Relaxed structures from a DFT study of the gas-phase oxygen transfer RhCl(CO) + N2O → RhOCl(CO) + N2

They can include metastable forms and fragments. Learned potentials proposed many of the starting structures.

A free molecule (1 C, 1 Cl, 2 O and 1 Rh atoms, triplet), relaxed in ωB97X-D3(BJ):
5
pbc="F F F"
Rh -0.626 0.189 0.557
C 0.662 -0.422 -0.704
O 1.426 -0.785 -1.451
Cl 0.139 2.248 1.056
O -1.601 -1.229 0.542

A free molecule (1 C, 1 Cl, 2 O and 1 Rh atoms, singlet), relaxed in ωB97X-D3(BJ):
5
pbc="F F F"
Rh 0.832 -0.123 -0.241
C -0.907 0.357 0.334
O -1.942 0.649 0.68
Cl 0.387 -2.22 -0.943
O 1.629 1.336 0.169

The products' complex (1 C, 1 Cl, 2 N, 2 O and 1 Rh atoms, triplet), relaxed in ωB97X-D3(BJ):
7
pbc="F F F"
Rh -0.045 -0.113 -0.076
C -0.347 0.128 -1.959
O -0.515 0.305 -3.06
Cl 0.558 2.094 0.081
N 0.521 -0.319 3.101
N 0.324 -0.277 2.032
O -0.497 -1.818 -0.12

The reactants' complex (1 C, 1 Cl, 2 N, 2 O and 1 Rh atoms, triplet), relaxed in ωB97X-D3(BJ):
7
pbc="F F F"
Rh 0.886 0.889 -0.317
C 1.248 0.385 -2.143
O 1.467 0.095 -3.22
Cl 0.6 1.654 1.834
N -0.876 -0.91 0.28
N -1.39 -1.003 1.269
O -1.935 -1.11 2.298
